Relaxed structures from a DFT study of one Li atom on free-standing monolayer GaS with one S vacancy in the upper face

They can include metastable forms and reference structures, such as a clean host or a free molecule. Learned potentials proposed many of the starting structures, and made any amorphous part.

A slab (Ga32LiS31, net moment 1 μB), relaxed in r2SCAN+rVV10:
64
Lattice="14.3082 0 0 -7.1541 12.3913 0 0 0 19" pbc="T T F"
S 14.216 0.006 6.494
S 10.65 0.007 6.607
S -1.827 3.169 6.62
S 8.924 9.302 6.647
S 3.511 0.026 6.73
S 7.099 0.022 6.716
S 1.733 3.091 6.719
S 5.314 3.099 6.725
S 8.892 3.119 6.697
S -0.019 6.217 6.686
S 3.546 6.182 6.734
S 7.116 6.201 6.704
S 10.7 6.228 6.689
S -1.792 9.307 6.66
S 1.765 9.304 6.679
S 5.325 9.285 6.652
Ga 12.463 1.064 7.625
Ga 1.627 0.991 7.75
Ga 10.7 4.15 7.74
Ga -1.804 7.251 7.75
Ga 8.906 7.258 7.74
Ga -3.593 10.324 7.713
Ga 3.556 10.355 7.722
Ga 7.114 10.385 7.664
Ga 5.307 1.038 7.8
Ga 8.917 1.043 7.753
Ga 3.515 4.11 7.805
Ga 7.104 4.137 7.782
Ga -0.048 4.152 7.769
Ga 1.76 7.248 7.771
Ga 5.333 7.25 7.772
Ga -0.017 10.337 7.758
Ga 1.061 0.786 10.129
Ga 12.687 1.15 10.08
Ga -3.526 10.328 10.137
Ga 7.272 10.597 10.119
Ga 5.342 1.044 10.241
Ga 8.992 1.054 10.193
Ga 3.477 4.056 10.242
Ga 7.097 4.129 10.222
Ga -0.031 4.155 10.214
Ga 10.699 4.151 10.177
Ga -1.783 7.248 10.192
Ga 8.919 7.187 10.179
Ga 1.79 7.262 10.207
Ga 5.368 7.288 10.21
Ga 0.03 10.344 10.199
Ga 3.632 10.394 10.159
S 10.877 0.074 11.196
S 1.656 2.948 11.228
S -5.352 9.304 11.213
S 5.476 9.434 11.197
S -3.704 12.39 11.166
S 7.178 0.016 11.276
S 5.313 3.095 11.322
S 8.917 3.118 11.268
S 12.469 3.15 11.268
S -3.587 6.221 11.264
S 0 6.231 11.284
S 3.564 6.197 11.263
S 7.132 6.211 11.289
S -1.769 9.313 11.273
S 1.847 9.346 11.259
Li -5.304 11.323 12.506

A slab (Ga32LiS31, net moment 1 μB), relaxed in r2SCAN+rVV10:
64
Lattice="14.3082 0 0 -7.1541 12.3913 0 0 0 19" pbc="T T F"
S 0.001 0.066 6.486
S 1.803 3.128 6.591
S 12.501 3.125 6.599
S -3.543 12.369 6.623
S 3.544 12.369 6.627
S 5.375 3.103 6.677
S 8.931 3.103 6.676
S -0.002 6.192 6.653
S 3.58 6.202 6.665
S 7.153 6.213 6.659
S 10.724 6.202 6.666
S -5.379 9.335 6.687
S -1.789 9.283 6.67
S 1.785 9.282 6.67
S 5.376 9.335 6.691
S 0 12.379 6.672
Ga 1.788 1.038 7.637
Ga 12.524 1.033 7.642
Ga 5.361 1.024 7.729
Ga 8.946 1.024 7.73
Ga 0 4.109 7.688
Ga 3.562 4.126 7.722
Ga 10.741 4.125 7.725
Ga 7.154 4.154 7.735
Ga -1.784 7.219 7.736
Ga 1.781 7.219 7.736
Ga 5.363 7.259 7.71
Ga 8.941 7.261 7.708
Ga -3.57 10.331 7.747
Ga -0.002 10.311 7.743
Ga 3.566 10.33 7.749
Ga 7.154 10.467 7.736
Ga 1.739 0.793 10.095
Ga 12.571 0.786 10.101
Ga -0.001 4.02 10.126
Ga 5.334 7.286 10.135
Ga 8.966 7.291 10.134
Ga 7.155 11.157 10.093
Ga 5.371 1.018 10.166
Ga 8.936 1.018 10.168
Ga 3.539 4.062 10.162
Ga 7.154 4.113 10.179
Ga 10.764 4.063 10.164
Ga -1.774 7.183 10.175
Ga 1.769 7.182 10.175
Ga -3.529 10.325 10.195
Ga -0.003 10.294 10.185
Ga 3.523 10.322 10.197
S 1.753 2.922 11.174
S 12.553 2.921 11.173
S 5.364 3.092 11.246
S 8.941 3.091 11.25
S -0.003 6.095 11.226
S 3.578 6.164 11.226
S 10.723 6.168 11.226
S 7.152 6.255 11.231
S 5.424 9.39 11.158
S 8.874 9.4 11.157
S -0.001 12.369 11.246
S -1.775 9.243 11.271
S 1.767 9.241 11.272
S -3.546 12.379 11.258
S 3.544 12.377 11.26
Li 7.147 8.418 12.514

A slab (Ga32LiS31, net moment 1 μB), relaxed in r2SCAN+rVV10:
64
Lattice="14.3082 0 0 -7.1541 12.3913 0 0 0 19" pbc="T T F"
S -7.094 12.382 6.5
S 1.795 3.155 6.623
S -3.526 12.383 6.611
S 7.179 0.006 6.721
S 10.767 0.011 6.74
S -1.765 3.074 6.728
S 5.385 3.104 6.702
S 8.963 3.083 6.731
S -0.014 6.202 6.69
S 3.576 6.212 6.694
S 7.161 6.185 6.71
S 10.73 6.166 6.74
S -1.796 9.288 6.684
S 1.761 9.292 6.666
S 5.353 9.287 6.654
S 8.952 9.269 6.657
Ga 1.814 1.049 7.627
Ga 3.577 4.134 7.744
Ga 5.37 7.242 7.745
Ga -3.588 10.339 7.726
Ga 3.561 10.307 7.722
Ga 7.164 10.369 7.67
Ga 5.361 1.028 7.757
Ga 8.969 1.023 7.807
Ga 12.652 0.974 7.759
Ga 0.018 4.137 7.774
Ga 7.173 4.122 7.788
Ga 10.761 4.094 7.812
Ga -1.792 7.233 7.777
Ga 1.771 7.235 7.755
Ga 8.943 7.234 7.778
Ga -0.015 10.321 7.764
Ga 13.211 0.766 10.14
Ga 1.591 1.133 10.083
Ga 3.493 10.311 10.145
Ga 7.003 10.582 10.124
Ga 5.286 1.039 10.198
Ga 8.934 1.027 10.248
Ga 10.797 4.041 10.249
Ga 0 4.14 10.219
Ga 3.577 4.134 10.182
Ga 7.179 4.114 10.228
Ga -1.823 7.246 10.213
Ga 1.749 7.232 10.198
Ga 5.357 7.172 10.184
Ga 8.907 7.274 10.216
Ga -0.063 10.329 10.205
Ga -3.665 10.378 10.163
S 3.4 0.059 11.199
S -1.688 2.933 11.233
S 5.32 9.287 11.219
S 8.8 9.42 11.203
S 3.669 12.374 11.174
S 7.098 0 11.282
S 1.807 3.132 11.272
S 5.36 3.103 11.273
S 8.962 3.079 11.33
S -0.033 6.215 11.29
S 3.555 6.204 11.268
S 7.144 6.196 11.295
S 10.711 6.183 11.27
S -1.88 9.33 11.265
S 1.735 9.296 11.279
Li 5.288 11.315 12.5

A slab (Ga32LiS31, net moment 1 μB), relaxed in r2SCAN+rVV10:
64
Lattice="14.3082 0 0 -7.1541 12.3913 0 0 0 19" pbc="T T F"
Li -0.029 2.084 6.515
S -7.107 12.382 7.746
S 3.593 0.009 7.823
S 3.559 6.195 7.842
S 7.158 6.18 7.837
S -5.344 9.267 7.777
S -1.793 9.298 7.844
S 1.774 9.299 7.85
S 5.323 9.272 7.779
S 7.177 0.012 7.891
S 10.777 0 7.902
S 1.759 3.111 7.875
S 5.374 3.093 7.851
S 8.966 3.08 7.867
S -0.013 6.193 7.867
S 10.739 6.175 7.871
S -1.747 3.061 7.963
Ga 5.362 1.025 8.944
Ga 3.613 4.149 8.926
Ga 7.171 4.123 8.928
Ga -1.795 7.246 8.943
Ga 1.776 7.243 8.934
Ga 5.366 7.231 8.896
Ga 8.939 7.236 8.912
Ga -3.593 10.329 8.901
Ga -0.009 10.325 8.941
Ga 3.576 10.304 8.945
Ga 7.145 10.251 8.861
Ga 1.811 0.998 8.972
Ga 8.98 1.022 8.979
Ga 10.707 4.135 8.98
Ga 0.013 4.185 9.043
Ga 12.598 0.931 9.052
Ga 5.363 7.232 11.335
Ga -3.669 10.38 11.34
Ga 6.968 10.529 11.32
Ga 13.095 0.705 11.445
Ga 5.296 1.034 11.383
Ga 9.044 1.01 11.417
Ga 1.476 1.081 11.418
Ga 3.562 4.128 11.369
Ga 7.182 4.114 11.368
Ga 10.797 4.072 11.423
Ga -1.819 7.269 11.382
Ga 1.763 7.254 11.376
Ga 8.903 7.283 11.353
Ga -0.038 10.342 11.378
Ga 3.568 10.33 11.39
Ga -0.012 4.165 11.477
S 3.409 0.05 12.393
S 7.145 0.018 12.426
S -1.724 2.989 12.43
S 5.364 3.109 12.427
S 3.567 6.207 12.407
S 7.146 6.193 12.412
S 10.706 6.21 12.415
S -1.869 9.348 12.425
S 1.753 9.313 12.447
S 5.341 9.263 12.43
S 8.808 9.403 12.357
S 3.742 12.381 12.415
S 1.8 3.147 12.485
S 8.967 3.088 12.462
S -0.03 6.259 12.477

A slab (Ga32LiS31, net moment 1 μB), relaxed in r2SCAN+rVV10:
64
Lattice="14.3082 0 0 -7.1541 12.3913 0 0 0 19" pbc="T T F"
Li 7.154 10.285 6.442
S 1.786 3.137 7.826
S -7.104 12.314 7.823
S -3.533 12.386 7.82
S 7.181 0.005 7.911
S 5.382 3.1 7.887
S 8.967 3.083 7.913
S 12.544 3.051 7.944
S -0.013 6.201 7.893
S 3.581 6.215 7.896
S 7.16 6.182 7.905
S 10.726 6.173 7.937
S -1.803 9.293 7.887
S 1.787 9.299 7.896
S 5.393 9.313 7.94
S 8.907 9.291 7.926
S 3.608 12.385 7.941
Ga 1.843 1.061 8.9
Ga 3.574 4.127 8.944
Ga 5.374 1.031 8.96
Ga 8.966 1.027 9.013
Ga 12.592 0.973 9.041
Ga 0.016 4.134 8.987
Ga 7.174 4.104 8.982
Ga 10.757 4.092 9.016
Ga -1.79 7.233 8.985
Ga 1.773 7.233 8.973
Ga 5.376 7.205 8.988
Ga 8.936 7.199 9.006
Ga -0.01 10.326 8.972
Ga 3.547 10.335 9.021
Ga -3.566 10.361 8.959
Ga 7.159 10.347 9.185
Ga 5.301 1.035 11.401
Ga 1.528 1.102 11.352
Ga -0.005 4.138 11.431
Ga 3.57 4.128 11.382
Ga 7.183 4.112 11.422
Ga 1.755 7.238 11.413
Ga 5.36 7.24 11.428
Ga -1.819 7.252 11.42
Ga -0.048 10.336 11.411
Ga -3.674 10.379 11.402
Ga 13.057 0.721 11.457
Ga 9.017 1.007 11.452
Ga 10.792 4.053 11.455
Ga 8.901 7.289 11.45
Ga 3.55 10.323 11.47
Ga 6.946 10.617 11.615
S 3.413 0.064 12.406
S -1.702 2.961 12.448
S 7.128 0.01 12.461
S 1.8 3.133 12.479
S 5.361 3.102 12.46
S 8.963 3.079 12.512
S -0.034 6.218 12.489
S 3.557 6.194 12.455
S 7.144 6.188 12.487
S 10.712 6.193 12.469
S -1.871 9.336 12.461
S 1.728 9.296 12.491
S 8.829 9.406 12.478
S 3.7 12.387 12.456
S 5.295 9.25 12.558

A slab (Ga32LiS31, net moment 1 μB), relaxed in r2SCAN+rVV10:
64
Lattice="14.3082 0 0 -7.1541 12.3913 0 0 0 19" pbc="T T F"
Li 5.308 11.326 6.5
S -1.786 3.122 7.847
S -5.344 9.284 7.844
S 7.085 12.353 7.781
S 7.127 0.005 7.907
S 1.762 3.07 7.918
S 5.339 3.084 7.892
S 8.931 3.1 7.878
S -3.571 6.2 7.883
S 0.01 6.204 7.882
S 3.567 6.173 7.906
S 7.15 6.187 7.879
S -1.779 9.3 7.882
S 1.799 9.301 7.888
S 5.344 9.29 7.884
S -3.616 12.384 7.917
S 3.563 12.377 7.887
Ga 10.738 4.131 8.949
Ga 8.946 7.235 8.949
Ga 1.727 0.999 9.017
Ga 5.322 1.028 8.992
Ga 8.898 1.055 8.97
Ga 12.526 1.081 8.985
Ga -0.012 4.144 8.983
Ga 3.551 4.098 8.993
Ga 7.129 4.117 8.959
Ga -1.777 7.236 8.961
Ga 1.785 7.231 8.975
Ga 5.361 7.181 8.969
Ga -3.575 10.311 8.982
Ga -0.001 10.322 8.975
Ga 3.551 10.312 9.02
Ga 7.198 10.308 8.984
Ga 1.224 0.707 11.423
Ga 5.27 1.013 11.432
Ga 9.012 1.034 11.415
Ga 12.823 1.096 11.431
Ga 0.005 4.148 11.428
Ga 3.511 4.062 11.433
Ga 7.12 4.111 11.399
Ga 10.741 4.131 11.386
Ga -1.763 7.244 11.402
Ga 8.948 7.237 11.386
Ga 1.814 7.259 11.414
Ga 5.401 7.289 11.414
Ga -3.564 10.323 11.427
Ga 0.036 10.335 11.413
Ga 3.659 10.375 11.446
Ga 7.358 10.554 11.43
S 7.165 0.018 12.447
S 10.895 0.065 12.429
S 1.708 2.972 12.423
S -3.566 6.203 12.446
S 3.598 6.201 12.447
S 5.501 9.402 12.43
S -3.733 12.387 12.422
S 5.338 3.083 12.491
S 8.941 3.106 12.453
S -1.796 3.153 12.499
S 0.029 6.229 12.481
S 7.159 6.19 12.451
S -5.324 9.26 12.5
S -1.749 9.305 12.48
S 1.851 9.332 12.483

A slab (Ga32LiS31, net moment 1 μB), relaxed in r2SCAN+rVV10:
64
Lattice="14.3082 0 0 -7.1541 12.3913 0 0 0 19" pbc="T T F"
S -7.03 12.367 7.025
S -3.493 12.371 7.132
S -1.744 3.117 7.214
S 1.817 3.169 7.163
S -0.003 6.222 7.236
S 8.942 9.267 7.235
S 5.392 3.11 7.257
S 8.95 3.075 7.31
S 3.582 6.237 7.255
S 7.153 6.2 7.27
S 10.727 6.155 7.307
S -1.79 9.284 7.258
S 1.776 9.314 7.303
S 5.325 9.314 7.273
S 0.024 12.39 7.308
S 10.777 0.027 7.436
Ga 1.88 1.061 8.152
Ga 12.818 1.067 8.246
Ga 5.351 1.037 8.318
Ga 0.035 4.157 8.31
Ga 3.591 4.159 8.296
Ga -1.789 7.222 8.342
Ga 1.774 7.228 8.341
Ga 5.371 7.247 8.343
Ga -3.586 10.341 8.285
Ga 7.162 10.371 8.262
Ga 8.885 1.059 8.443
Ga 7.162 4.145 8.357
Ga 10.77 4.078 8.367
Ga 8.94 7.226 8.352
Ga -0.028 10.318 8.374
Ga 3.556 10.27 8.43
Li 11.066 0.219 9.783
Ga 1.69 1.154 10.603
Ga 13.472 0.791 10.69
Ga 3.595 4.172 10.733
Ga -3.683 10.367 10.722
Ga 6.961 10.549 10.725
Ga 5.248 1.044 10.757
Ga 10.801 3.987 10.808
Ga -0.007 4.115 10.757
Ga 7.168 4.138 10.796
Ga -1.834 7.213 10.777
Ga 1.728 7.196 10.78
Ga 5.358 7.258 10.782
Ga 8.898 7.258 10.788
Ga -0.1 10.304 10.812
Ga 8.839 0.987 10.948
Ga 3.454 10.275 10.93
S 3.388 0.049 11.769
S 12.643 2.862 11.764
S 1.826 3.14 11.797
S 5.351 3.109 11.826
S 10.707 6.136 11.816
S 3.561 6.221 11.837
S -1.922 9.294 11.834
S 8.792 9.413 11.76
S 8.939 3.094 11.903
S -0.056 6.167 11.854
S 7.132 6.208 11.867
S 1.655 9.222 11.905
S 5.336 9.315 11.872
S -0.169 12.371 11.89
S 3.455 12.318 11.975

A slab (Ga32LiS31, net moment 1 μB), relaxed in r2SCAN+rVV10:
64
Lattice="14.3082 0 0 -7.1541 12.3913 0 0 0 19" pbc="T T F"
S -5.293 9.224 7.118
S 5.288 9.223 7.117
S 3.583 0.004 7.239
S 10.721 0.004 7.237
S -1.77 3.109 7.241
S 1.767 3.109 7.244
S -3.554 6.169 7.235
S 3.55 6.169 7.235
S 7.152 6.17 7.241
S 7.151 12.304 7.245
S 7.152 0.016 7.283
S 5.354 3.085 7.263
S 8.951 3.085 7.263
S -0.002 6.21 7.256
S -1.789 9.31 7.255
S 1.785 9.31 7.255
Ga 7.152 10.06 8.189
Ga 1.828 1.061 8.325
Ga 12.475 1.062 8.325
Ga 3.563 4.122 8.328
Ga 7.152 4.11 8.325
Ga 10.742 4.122 8.326
Ga -0.003 4.152 8.347
Ga -1.793 7.241 8.321
Ga 1.789 7.241 8.321
Ga 5.344 7.207 8.286
Ga 8.96 7.206 8.286
Ga -3.604 10.323 8.304
Ga -0.002 10.334 8.336
Ga 3.6 10.323 8.303
Ga 5.352 1.027 8.353
Ga 8.953 1.027 8.352
Li 7.155 12.237 9.515
Ga 5.361 7.214 10.727
Ga 8.945 7.213 10.726
Ga 7.154 10.17 10.714
Ga 3.648 10.365 10.75
Ga 5.287 1.031 10.795
Ga 9.018 1.031 10.794
Ga 3.563 4.136 10.766
Ga 7.152 4.098 10.762
Ga 10.743 4.135 10.765
Ga -0.003 4.223 10.794
Ga -1.807 7.28 10.758
Ga 1.803 7.28 10.758
Ga -3.651 10.365 10.75
Ga -0.002 10.36 10.767
Ga 1.477 1.115 10.875
Ga 12.828 1.115 10.875
S 3.398 0.039 11.814
S 7.153 0.028 11.832
S 10.907 0.039 11.813
S 5.345 3.1 11.848
S 8.96 3.1 11.847
S -3.574 6.206 11.825
S 3.571 6.207 11.825
S 7.152 6.18 11.794
S -0.002 6.29 11.844
S 5.373 9.25 11.841
S 8.933 9.248 11.841
S -1.826 9.356 11.814
S 1.823 9.356 11.813
S -1.769 3.176 11.883
S 1.765 3.176 11.882

A slab (Ga32LiS31, net moment 1 μB), relaxed in r2SCAN+rVV10:
64
Lattice="14.3082 0 0 -7.1541 12.3913 0 0 0 19" pbc="T T F"
S 7.004 12.347 7.024
S 3.468 12.35 7.129
S 1.721 3.095 7.216
S 12.467 3.149 7.162
S -0.022 6.201 7.235
S 5.341 9.246 7.236
S 5.335 3.055 7.308
S 8.892 3.09 7.255
S 3.556 6.135 7.308
S 7.131 6.18 7.27
S 10.701 6.218 7.254
S -5.351 9.295 7.272
S -1.801 9.294 7.303
S 1.765 9.262 7.258
S -0.049 12.37 7.306
S 3.506 0.007 7.438
Ga 1.465 1.044 8.247
Ga 12.403 1.04 8.151
Ga 8.933 1.016 8.316
Ga -0.059 4.138 8.309
Ga 10.693 4.139 8.295
Ga -1.798 7.207 8.341
Ga 1.764 7.202 8.342
Ga 8.912 7.228 8.343
Ga 3.561 10.321 8.285
Ga 7.121 10.352 8.263
Ga 5.4 1.04 8.443
Ga 3.515 4.058 8.367
Ga 7.122 4.124 8.356
Ga 5.344 7.206 8.352
Ga -3.581 10.25 8.431
Ga 0.004 10.299 8.374
Li 3.22 0.203 9.785
Ga 12.592 1.134 10.601
Ga 0.811 0.766 10.691
Ga 10.688 4.153 10.731
Ga 3.658 10.347 10.721
Ga 7.325 10.532 10.725
Ga 9.036 1.023 10.755
Ga 3.484 3.965 10.808
Ga -0.017 4.094 10.756
Ga 7.116 4.117 10.795
Ga -1.752 7.175 10.78
Ga 1.809 7.192 10.777
Ga 5.386 7.237 10.788
Ga 8.926 7.239 10.781
Ga 0.076 10.285 10.812
Ga -3.478 10.255 10.932
Ga 5.447 0.968 10.95
S 10.895 0.029 11.769
S 1.641 2.84 11.762
S 8.933 3.089 11.824
S 12.457 3.12 11.795
S 3.577 6.116 11.816
S 10.723 6.202 11.836
S 1.898 9.273 11.833
S 5.493 9.394 11.759
S 5.346 3.075 11.905
S 0.031 6.145 11.854
S 7.153 6.188 11.866
S -1.678 9.202 11.904
S -5.36 9.296 11.873
S 0.146 12.351 11.89
S -3.477 12.298 11.976

A slab (Ga32LiS31, net moment 1 μB), relaxed in r2SCAN+rVV10:
64
Lattice="14.3082 0 0 -7.1541 12.3913 0 0 0 19" pbc="T T F"
S -0.027 0.162 7.023
S -1.8 3.222 7.132
S 10.669 0.03 7.164
S 1.824 3.151 7.237
S 1.781 9.319 7.233
S 5.341 9.363 7.215
S 7.127 0.025 7.254
S 5.376 3.136 7.27
S 8.932 3.155 7.256
S 0.023 6.241 7.258
S -3.575 6.258 7.306
S 3.627 6.253 7.308
S 7.184 6.255 7.308
S -1.787 9.312 7.308
S -3.563 12.386 7.271
S -5.4 9.359 7.441
Ga 12.464 1.138 8.152
Ga 6.988 10.612 8.247
Ga 1.759 1.058 8.263
Ga 5.358 1.069 8.342
Ga 8.924 1.071 8.296
Ga 0.004 4.157 8.287
Ga 10.748 4.158 8.318
Ga 1.807 7.274 8.342
Ga 0.024 10.355 8.34
Ga 3.549 10.383 8.31
Ga 3.594 4.171 8.352
Ga 7.151 4.173 8.356
Ga -1.755 7.246 8.375
Ga 8.962 7.203 8.446
Ga 5.405 7.328 8.366
Ga -3.506 10.377 8.432
Li 8.59 9.511 9.787
Ga 12.478 0.93 10.604
Ga 1.701 0.793 10.725
Ga 8.91 1.069 10.732
Ga 0.031 4.06 10.723
Ga 6.9 11.315 10.692
Ga 5.354 1.052 10.78
Ga 3.587 4.12 10.788
Ga 10.794 4.066 10.757
Ga 7.155 4.181 10.795
Ga -1.707 7.191 10.813
Ga 1.837 7.24 10.777
Ga 5.469 7.404 10.807
Ga 0.075 10.332 10.779
Ga 3.608 10.368 10.758
Ga -3.46 10.286 10.931
Ga 9.048 7.203 10.952
S 7.152 0.016 11.834
S 10.689 0.053 11.795
S 1.774 2.949 11.76
S 12.585 2.952 11.771
S 8.953 3.122 11.824
S 0.08 6.122 11.835
S 3.654 6.248 11.815
S 5.52 9.56 11.766
S 3.584 0.005 11.872
S 5.379 3.114 11.865
S -3.462 6.1 11.893
S 7.172 6.236 11.904
S -1.646 9.255 11.9
S 1.855 9.302 11.857
S -5.228 9.265 11.977
